Relaxed structures from a DFT study of NH3 adsorbed on θ-TaN(0001), with a full layer of NH in the places of the next N

They can include metastable forms and reference structures, such as a clean host or a free molecule. Learned potentials proposed many of the starting structures, and made any amorphous part.

A slab (H15N49Ta48), relaxed in r2SCAN+rVV10 with the first 36 atoms held:
112
Lattice="10.1499 0 0 -5.0749 8.79 0 0 0 28" pbc="T T F"
Ta 0 0 5
Ta 5.075 0 5
Ta 2.537 1.465 5
Ta 7.612 1.465 5
Ta 0 2.93 5
Ta 5.075 2.93 5
Ta -2.537 4.395 5
Ta 2.537 4.395 5
Ta 0 5.86 5
Ta 5.075 5.86 5
Ta -2.537 7.325 5
Ta 2.537 7.325 5
N 3.383 0 6.44
N 8.458 0 6.44
N 0.846 1.465 6.44
N 5.921 1.465 6.44
N -1.692 2.93 6.44
N 3.383 2.93 6.44
N 0.846 4.395 6.44
N 5.921 4.395 6.44
N -1.692 5.86 6.44
N 3.383 5.86 6.44
N -4.229 7.325 6.44
N 0.846 7.325 6.44
Ta 0 0 7.88
Ta 5.075 0 7.88
Ta 2.537 1.465 7.88
Ta 7.612 1.465 7.88
Ta 0 2.93 7.88
Ta 5.075 2.93 7.88
Ta -2.537 4.395 7.88
Ta 2.537 4.395 7.88
Ta 0 5.86 7.88
Ta 5.075 5.86 7.88
Ta -2.537 7.325 7.88
Ta 2.537 7.325 7.88
N 3.383 -0.001 9.313
N 8.458 0 9.313
N 0.845 1.464 9.312
N 5.92 1.464 9.313
N 3.383 2.93 9.313
N 8.458 2.929 9.312
N 0.845 4.395 9.313
N 5.92 4.394 9.312
N -1.692 5.86 9.313
N 3.383 5.859 9.312
N -4.229 7.324 9.313
N 0.845 7.325 9.313
Ta 2.537 1.463 10.769
Ta 7.611 1.463 10.77
Ta -0.001 2.929 10.769
Ta 5.073 2.928 10.77
Ta 2.536 4.394 10.77
Ta 7.611 4.393 10.769
Ta -0.001 5.86 10.77
Ta 5.075 5.859 10.77
Ta -2.538 7.324 10.772
Ta 2.537 7.324 10.769
Ta -5.075 8.788 10.77
Ta -0.001 8.788 10.772
N 3.382 0 12.177
N 8.46 0 12.174
N 0.844 1.466 12.174
N 5.919 1.462 12.177
N 3.382 2.931 12.174
N 8.457 2.928 12.174
N 0.844 4.396 12.175
N 5.919 4.393 12.174
N -1.693 5.858 12.176
N 3.384 5.859 12.174
N -4.227 7.324 12.177
N 0.847 7.324 12.176
Ta 2.535 1.466 13.631
Ta 7.61 1.46 13.638
Ta -0.003 2.931 13.637
Ta 5.071 2.925 13.638
Ta 2.534 4.395 13.638
Ta 7.608 4.391 13.631
Ta -0.003 5.862 13.639
Ta 5.075 5.857 13.637
Ta -2.535 7.322 13.647
Ta 2.542 7.325 13.632
Ta -5.072 8.788 13.638
Ta -0.001 8.785 13.646
N 3.379 0.011 14.875
N 8.461 0 14.871
N 0.846 1.468 14.869
N 5.922 1.467 14.876
N -1.692 2.931 14.869
N 3.381 2.932 14.87
N 0.845 4.397 14.872
N 5.92 4.393 14.869
N -1.695 5.846 14.869
N 3.384 5.862 14.87
N -4.23 7.325 14.875
N 0.857 7.323 14.876
H 8.467 0.008 15.883
H 3.342 0.108 15.881
H 0.845 1.486 15.881
H 5.932 1.485 15.888
H -1.687 2.95 15.88
H 3.381 2.945 15.882
H 0.833 4.41 15.884
H 5.935 4.4 15.88
H -1.684 5.773 15.878
H 3.389 5.863 15.882
H 0.965 7.298 15.881
H 5.908 7.323 15.887
H -0.839 7.366 16.824
N -1.107 7.078 17.761
H -2.04 7.444 17.915
H -0.495 7.558 18.41

A slab (H15N49Ta48), relaxed in r2SCAN+rVV10 with the first 36 atoms held:
112
Lattice="10.1499 0 0 -5.0749 8.79 0 0 0 28" pbc="T T F"
Ta 0 0 5
Ta 5.075 0 5
Ta 2.537 1.465 5
Ta 7.612 1.465 5
Ta 0 2.93 5
Ta 5.075 2.93 5
Ta -2.537 4.395 5
Ta 2.537 4.395 5
Ta 0 5.86 5
Ta 5.075 5.86 5
Ta -2.537 7.325 5
Ta 2.537 7.325 5
N 3.383 0 6.44
N 8.458 0 6.44
N 0.846 1.465 6.44
N 5.921 1.465 6.44
N -1.692 2.93 6.44
N 3.383 2.93 6.44
N 0.846 4.395 6.44
N 5.921 4.395 6.44
N -1.692 5.86 6.44
N 3.383 5.86 6.44
N -4.229 7.325 6.44
N 0.846 7.325 6.44
Ta 0 0 7.88
Ta 5.075 0 7.88
Ta 2.537 1.465 7.88
Ta 7.612 1.465 7.88
Ta 0 2.93 7.88
Ta 5.075 2.93 7.88
Ta -2.537 4.395 7.88
Ta 2.537 4.395 7.88
Ta 0 5.86 7.88
Ta 5.075 5.86 7.88
Ta -2.537 7.325 7.88
Ta 2.537 7.325 7.88
N 8.458 -0.001 9.312
N 0.845 1.465 9.312
N 5.92 1.464 9.313
N -1.692 2.93 9.313
N 3.383 2.929 9.313
N 0.845 4.395 9.313
N 5.92 4.394 9.313
N -1.692 5.86 9.313
N 3.383 5.86 9.313
N -4.229 7.324 9.313
N 0.846 7.324 9.313
N -1.692 8.789 9.313
Ta 2.536 1.463 10.77
Ta 7.611 1.464 10.77
Ta -0.001 2.929 10.77
Ta 5.074 2.928 10.77
Ta 2.537 4.394 10.77
Ta 7.611 4.394 10.77
Ta -0.001 5.859 10.77
Ta 5.075 5.858 10.77
Ta -2.538 7.323 10.773
Ta 2.537 7.324 10.769
Ta -0.002 8.788 10.77
Ta 5.075 8.789 10.769
N 8.458 0 12.173
N 0.844 1.466 12.173
N 5.919 1.463 12.175
N 3.382 2.929 12.174
N 8.457 2.929 12.175
N 0.846 4.394 12.174
N 5.919 4.393 12.175
N -1.692 5.859 12.178
N 3.384 5.859 12.175
N -4.229 7.325 12.177
N 0.847 7.324 12.174
N -1.694 8.788 12.178
Ta 0.001 0 13.631
Ta 2.533 1.463 13.634
Ta 7.609 1.463 13.637
Ta -0.003 2.931 13.638
Ta 5.071 2.925 13.638
Ta 2.537 4.394 13.637
Ta 7.608 4.393 13.637
Ta 0.001 5.86 13.635
Ta 5.077 5.857 13.638
Ta 2.539 7.324 13.637
Ta -0.002 8.785 13.638
Ta -2.539 7.322 13.654
N 3.386 0.009 14.878
N 8.46 0.002 14.868
N 0.845 1.467 14.867
N 5.92 1.465 14.872
N -1.691 2.93 14.871
N 3.382 2.93 14.87
N 0.847 4.396 14.871
N 5.919 4.391 14.871
N -1.684 5.85 14.876
N 3.384 5.862 14.871
N 0.85 7.325 14.87
N 5.91 7.329 14.873
H 8.475 0.007 15.88
H 3.407 0.112 15.885
H 0.851 1.45 15.879
H 5.93 1.474 15.884
H -1.682 2.924 15.883
H 3.379 2.936 15.882
H 0.856 4.394 15.883
H 5.915 4.393 15.883
H -1.623 5.774 15.883
H 3.386 5.871 15.883
H 0.86 7.33 15.882
H 5.836 7.386 15.881
H -2.526 7.281 16.83
N -2.811 7.303 17.806
H -3.071 6.354 18.051
H -1.987 7.525 18.353

A slab (H15N49Ta48), relaxed in r2SCAN+rVV10 with the first 36 atoms held:
112
Lattice="10.1499 0 0 -5.0749 8.79 0 0 0 28" pbc="T T F"
Ta 0 0 5
Ta 5.075 0 5
Ta 2.537 1.465 5
Ta 7.612 1.465 5
Ta 0 2.93 5
Ta 5.075 2.93 5
Ta -2.537 4.395 5
Ta 2.537 4.395 5
Ta 0 5.86 5
Ta 5.075 5.86 5
Ta -2.537 7.325 5
Ta 2.537 7.325 5
N 3.383 0 6.44
N 8.458 0 6.44
N 0.846 1.465 6.44
N 5.921 1.465 6.44
N -1.692 2.93 6.44
N 3.383 2.93 6.44
N 0.846 4.395 6.44
N 5.921 4.395 6.44
N -1.692 5.86 6.44
N 3.383 5.86 6.44
N -4.229 7.325 6.44
N 0.846 7.325 6.44
Ta 0 0 7.88
Ta 5.075 0 7.88
Ta 2.537 1.465 7.88
Ta 7.612 1.465 7.88
Ta 0 2.93 7.88
Ta 5.075 2.93 7.88
Ta -2.537 4.395 7.88
Ta 2.537 4.395 7.88
Ta 0 5.86 7.88
Ta 5.075 5.86 7.88
Ta -2.537 7.325 7.88
Ta 2.537 7.325 7.88
N 3.383 -0.001 9.313
N 8.458 0 9.313
N 0.845 1.464 9.312
N 5.92 1.464 9.313
N -1.692 2.929 9.312
N 3.383 2.93 9.312
N 0.845 4.395 9.313
N 5.92 4.394 9.312
N -1.692 5.86 9.313
N 3.383 5.859 9.312
N -4.229 7.324 9.313
N 0.845 7.325 9.313
Ta 2.537 1.463 10.769
Ta 7.611 1.463 10.77
Ta -0.001 2.929 10.769
Ta 5.073 2.928 10.77
Ta 2.536 4.394 10.77
Ta 7.611 4.393 10.769
Ta -0.001 5.86 10.77
Ta 5.075 5.859 10.77
Ta -2.538 7.324 10.772
Ta 2.537 7.324 10.769
Ta -5.075 8.788 10.77
Ta -0.001 8.788 10.772
N 3.382 -0.001 12.178
N 8.46 0 12.174
N 0.844 1.466 12.174
N 5.919 1.462 12.177
N 3.382 2.931 12.174
N 8.457 2.928 12.174
N 0.844 4.396 12.175
N 5.919 4.392 12.174
N -1.693 5.858 12.176
N 3.384 5.859 12.174
N -4.228 7.324 12.177
N 0.847 7.324 12.176
Ta 2.534 1.466 13.632
Ta 7.611 1.46 13.638
Ta -0.003 2.931 13.637
Ta 5.071 2.925 13.638
Ta 2.534 4.395 13.638
Ta 7.608 4.391 13.631
Ta -0.003 5.862 13.639
Ta 5.075 5.857 13.637
Ta -2.535 7.322 13.647
Ta 2.542 7.325 13.632
Ta -5.073 8.788 13.638
Ta -0.001 8.785 13.646
N 3.379 0.011 14.875
N 8.461 0 14.871
N 0.846 1.468 14.87
N 5.922 1.467 14.876
N -1.692 2.931 14.869
N 3.381 2.931 14.87
N 0.845 4.397 14.872
N 5.92 4.393 14.869
N -1.695 5.846 14.868
N 3.384 5.862 14.87
N 0.856 7.323 14.877
N 5.919 7.325 14.875
H 8.466 0.008 15.883
H 3.345 0.104 15.881
H 0.844 1.486 15.881
H 5.933 1.486 15.887
H 3.381 2.945 15.882
H -1.688 2.95 15.88
H 0.833 4.409 15.884
H 5.936 4.4 15.88
H -1.683 5.776 15.878
H 3.389 5.862 15.882
H 0.964 7.298 15.882
H 5.9 7.322 15.887
H -0.831 7.373 16.879
N -1.238 7.052 17.752
H -2.195 7.387 17.753
H -0.761 7.53 18.508

A slab (H15N49Ta48), relaxed in r2SCAN+rVV10 with the first 36 atoms held:
112
Lattice="10.1499 0 0 -5.0749 8.79 0 0 0 28" pbc="T T F"
Ta 0 0 5
Ta 5.075 0 5
Ta 2.537 1.465 5
Ta 7.612 1.465 5
Ta 0 2.93 5
Ta 5.075 2.93 5
Ta -2.537 4.395 5
Ta 2.537 4.395 5
Ta 0 5.86 5
Ta 5.075 5.86 5
Ta -2.537 7.325 5
Ta 2.537 7.325 5
N 3.383 0 6.44
N 8.458 0 6.44
N 0.846 1.465 6.44
N 5.921 1.465 6.44
N -1.692 2.93 6.44
N 3.383 2.93 6.44
N 0.846 4.395 6.44
N 5.921 4.395 6.44
N -1.692 5.86 6.44
N 3.383 5.86 6.44
N -4.229 7.325 6.44
N 0.846 7.325 6.44
Ta 0 0 7.88
Ta 5.075 0 7.88
Ta 2.537 1.465 7.88
Ta 7.612 1.465 7.88
Ta 0 2.93 7.88
Ta 5.075 2.93 7.88
Ta -2.537 4.395 7.88
Ta 2.537 4.395 7.88
Ta 0 5.86 7.88
Ta 5.075 5.86 7.88
Ta -2.537 7.325 7.88
Ta 2.537 7.325 7.88
N 3.383 0 9.313
N 8.458 -0.001 9.312
N 0.845 1.465 9.312
N 5.92 1.464 9.313
N -1.692 2.929 9.313
N 3.383 2.93 9.313
N 0.845 4.395 9.313
N 5.92 4.394 9.312
N -1.692 5.859 9.313
N 3.383 5.859 9.312
N -4.229 7.324 9.313
N 0.845 7.324 9.313
Ta 2.537 1.464 10.769
Ta 7.611 1.463 10.77
Ta -0.001 2.929 10.77
Ta 5.074 2.928 10.77
Ta 2.536 4.395 10.77
Ta 7.612 4.393 10.769
Ta -0.001 5.859 10.772
Ta 5.075 5.858 10.769
Ta -2.537 7.324 10.77
Ta 2.536 7.324 10.769
Ta -0.001 8.788 10.772
Ta 5.075 8.789 10.769
N 3.382 0.001 12.176
N 0.845 1.465 12.174
N 5.919 1.462 12.178
N 3.382 2.932 12.174
N 8.457 2.926 12.174
N 0.844 4.396 12.177
N 5.92 4.393 12.174
N -1.693 5.857 12.176
N 3.385 5.859 12.174
N -4.228 7.324 12.174
N 0.845 7.324 12.178
N 3.385 8.789 12.174
Ta 2.536 1.469 13.632
Ta 7.61 1.459 13.638
Ta -0.002 2.929 13.638
Ta 5.073 2.927 13.638
Ta 2.534 4.398 13.638
Ta 7.611 4.387 13.631
Ta -0.004 5.86 13.648
Ta 5.077 5.858 13.637
Ta -2.534 7.323 13.636
Ta 2.539 7.323 13.63
Ta -5.073 8.787 13.637
Ta -0.005 8.787 13.648
N 3.372 0.008 14.872
N 0.847 1.466 14.87
N 5.922 1.467 14.876
N 3.382 2.934 14.87
N 8.457 2.928 14.87
N 0.847 4.395 14.876
N 5.923 4.396 14.87
N -1.702 5.853 14.873
N 3.386 5.863 14.869
N -4.226 7.326 14.871
N 0.858 7.326 14.876
N 3.386 8.789 14.869
H 3.279 0.048 15.878
H 8.476 0.003 15.881
H 0.852 1.464 15.882
H 5.932 1.486 15.888
H -1.693 2.938 15.882
H 3.382 2.937 15.882
H 0.856 4.388 15.888
H 5.928 4.409 15.882
H -1.793 5.818 15.879
H 3.401 5.871 15.881
H -4.202 7.333 15.883
H 0.974 7.331 15.881
H -0.759 7.327 16.767
N -0.963 7.389 17.761
H -0.471 8.204 18.109
H -0.532 6.584 18.201

A slab (H15N49Ta48), relaxed in rev-vdW-DF2 with the first 36 atoms held:
112
Lattice="10.1844 0 0 -5.0922 8.8199 0 0 0 28.0952" pbc="T T F"
Ta 0 0 5.017
Ta 5.092 0 5.017
Ta 2.546 1.47 5.017
Ta 7.638 1.47 5.017
Ta 0 2.94 5.017
Ta 5.092 2.94 5.017
Ta -2.546 4.41 5.017
Ta 2.546 4.41 5.017
Ta 0 5.88 5.017
Ta 5.092 5.88 5.017
Ta -2.546 7.35 5.017
Ta 2.546 7.35 5.017
N 3.394 0 6.462
N 8.487 0 6.462
N 0.849 1.47 6.462
N 5.941 1.47 6.462
N -1.698 2.94 6.462
N 3.395 2.94 6.462
N 0.849 4.41 6.462
N 5.941 4.41 6.462
N -1.698 5.88 6.462
N 3.394 5.88 6.462
N -4.243 7.35 6.462
N 0.849 7.35 6.462
Ta 0 0 7.907
Ta 5.092 0 7.907
Ta 2.546 1.47 7.907
Ta 7.638 1.47 7.907
Ta 0 2.94 7.907
Ta 5.092 2.94 7.907
Ta -2.546 4.41 7.907
Ta 2.546 4.41 7.907
Ta 0 5.88 7.907
Ta 5.092 5.88 7.907
Ta -2.546 7.35 7.907
Ta 2.546 7.35 7.907
N 3.395 0 9.345
N 8.487 0 9.345
N 0.848 1.47 9.344
N 5.94 1.469 9.345
N -1.698 2.939 9.344
N 3.395 2.94 9.345
N 0.848 4.41 9.345
N 5.94 4.41 9.344
N -1.697 5.88 9.345
N 3.395 5.88 9.344
N -4.243 7.35 9.345
N 0.848 7.35 9.345
Ta 2.546 1.469 10.806
Ta 7.637 1.468 10.806
Ta -0.001 2.939 10.806
Ta 5.091 2.938 10.806
Ta 2.545 4.41 10.806
Ta 7.637 4.409 10.805
Ta -0.001 5.88 10.807
Ta 5.092 5.879 10.806
Ta -2.546 7.349 10.808
Ta 2.546 7.349 10.806
Ta -5.092 8.819 10.806
Ta -0.001 8.819 10.808
N 3.395 0.001 12.217
N 8.489 0 12.215
N 0.848 1.471 12.215
N 5.94 1.468 12.217
N 3.394 2.942 12.215
N 8.486 2.939 12.214
N 0.847 4.411 12.216
N 5.94 4.409 12.214
N -1.698 5.879 12.216
N 3.396 5.879 12.215
N -4.241 7.349 12.216
N 0.85 7.35 12.217
Ta 2.544 1.472 13.677
Ta 7.637 1.466 13.683
Ta -0.002 2.94 13.681
Ta 5.089 2.937 13.683
Ta 2.544 4.41 13.682
Ta 7.636 4.407 13.676
Ta -0.003 5.881 13.685
Ta 5.093 5.878 13.681
Ta -2.544 7.348 13.688
Ta 2.549 7.35 13.677
Ta -5.09 8.818 13.683
Ta -0.001 8.817 13.689
N 3.391 0.009 14.926
N 8.489 0 14.922
N 0.85 1.472 14.921
N 5.942 1.472 14.926
N -1.698 2.941 14.919
N 3.393 2.941 14.922
N 0.848 4.411 14.923
N 5.941 4.41 14.919
N -1.702 5.87 14.917
N 3.396 5.882 14.921
N -4.243 7.35 14.925
N 0.858 7.35 14.926
H 8.495 0.008 15.943
H 3.354 0.094 15.943
H 0.847 1.486 15.943
H 5.952 1.489 15.948
H -1.696 2.962 15.941
H 3.395 2.952 15.943
H 0.837 4.417 15.945
H 5.959 4.419 15.941
H -1.709 5.825 15.939
H 3.404 5.884 15.943
H 0.95 7.343 15.943
H 5.941 7.343 15.946
H -0.85 7.366 17.036
N -1.181 6.933 17.904
H -1.944 7.517 18.254
H -0.422 7 18.586

A slab (H15N49Ta48), relaxed in vdW-DF2 with the first 36 atoms held:
112
Lattice="10.427 0 0 -5.2135 9.03 0 0 0 28.7644" pbc="T T F"
Ta 0 0 5.137
Ta 5.214 0 5.137
Ta 2.606 1.505 5.137
Ta 7.82 1.505 5.137
Ta 0 3.01 5.137
Ta 5.214 3.01 5.137
Ta -2.606 4.515 5.137
Ta 2.606 4.515 5.137
Ta 0 6.02 5.137
Ta 5.213 6.02 5.137
Ta -2.606 7.525 5.137
Ta 2.606 7.525 5.137
N 3.475 0 6.616
N 8.689 0 6.616
N 0.869 1.505 6.616
N 6.083 1.505 6.616
N -1.738 3.01 6.616
N 3.475 3.01 6.616
N 0.869 4.515 6.616
N 6.083 4.515 6.616
N -1.738 6.02 6.616
N 3.475 6.02 6.616
N -4.345 7.525 6.616
N 0.869 7.525 6.616
Ta 0 0 8.095
Ta 5.214 0 8.095
Ta 2.606 1.505 8.095
Ta 7.82 1.505 8.095
Ta 0 3.01 8.095
Ta 5.214 3.01 8.095
Ta -2.606 4.515 8.095
Ta 2.606 4.515 8.095
Ta 0 6.02 8.095
Ta 5.213 6.02 8.095
Ta -2.606 7.525 8.095
Ta 2.606 7.525 8.095
N 3.475 -0.001 9.566
N 8.689 -0.001 9.566
N 0.868 1.504 9.566
N 6.082 1.504 9.566
N -1.738 3.009 9.566
N 3.475 3.01 9.566
N 0.868 4.515 9.566
N 6.082 4.514 9.566
N -1.738 6.02 9.566
N 3.475 6.019 9.566
N -4.345 7.525 9.566
N 0.869 7.525 9.566
Ta 2.606 1.504 11.065
Ta 7.819 1.504 11.065
Ta -0.001 3.009 11.064
Ta 5.212 3.009 11.065
Ta 2.606 4.514 11.065
Ta 7.819 4.514 11.064
Ta -0.001 6.02 11.065
Ta 5.213 6.019 11.065
Ta -2.607 7.524 11.066
Ta 2.606 7.524 11.065
Ta -5.214 9.029 11.065
Ta -0.001 9.029 11.066
N 3.475 -0.001 12.508
N 8.689 0 12.506
N 0.868 1.505 12.506
N 6.082 1.504 12.507
N 3.475 3.01 12.506
N 8.688 3.009 12.505
N 0.868 4.515 12.506
N 6.081 4.513 12.505
N -1.739 6.019 12.507
N 3.475 6.019 12.506
N -4.344 7.524 12.508
N 0.869 7.524 12.507
Ta 2.605 1.504 14.008
Ta 7.819 1.502 14.011
Ta -0.002 3.009 14.009
Ta 5.21 3.007 14.011
Ta 2.605 4.514 14.01
Ta 7.818 4.514 14.005
Ta -0.003 6.021 14.01
Ta 5.213 6.018 14.009
Ta -2.606 7.523 14.017
Ta 2.609 7.524 14.009
Ta -5.213 9.029 14.011
Ta 0 9.027 14.013
N 3.476 0.007 15.263
N 8.691 0 15.261
N 0.869 1.507 15.26
N 6.083 1.507 15.262
N -1.738 3.011 15.258
N 3.475 3.01 15.26
N 0.868 4.516 15.259
N 6.082 4.514 15.258
N -1.738 6.012 15.255
N 3.476 6.021 15.26
N 0.873 7.525 15.262
N 6.08 7.524 15.265
H 8.691 0.006 16.278
H 3.481 0.059 16.278
H 0.867 1.519 16.277
H 6.09 1.519 16.279
H -1.738 3.029 16.274
H 3.476 3.018 16.277
H 0.859 4.521 16.277
H 6.098 4.52 16.275
H -1.734 5.978 16.272
H 3.478 6.02 16.277
H 0.9 7.513 16.279
H 6.046 7.515 16.282
H -2.543 7.587 17.857
H -0.918 7.585 18.003
N -1.768 7.138 18.342
H -1.856 7.367 19.33
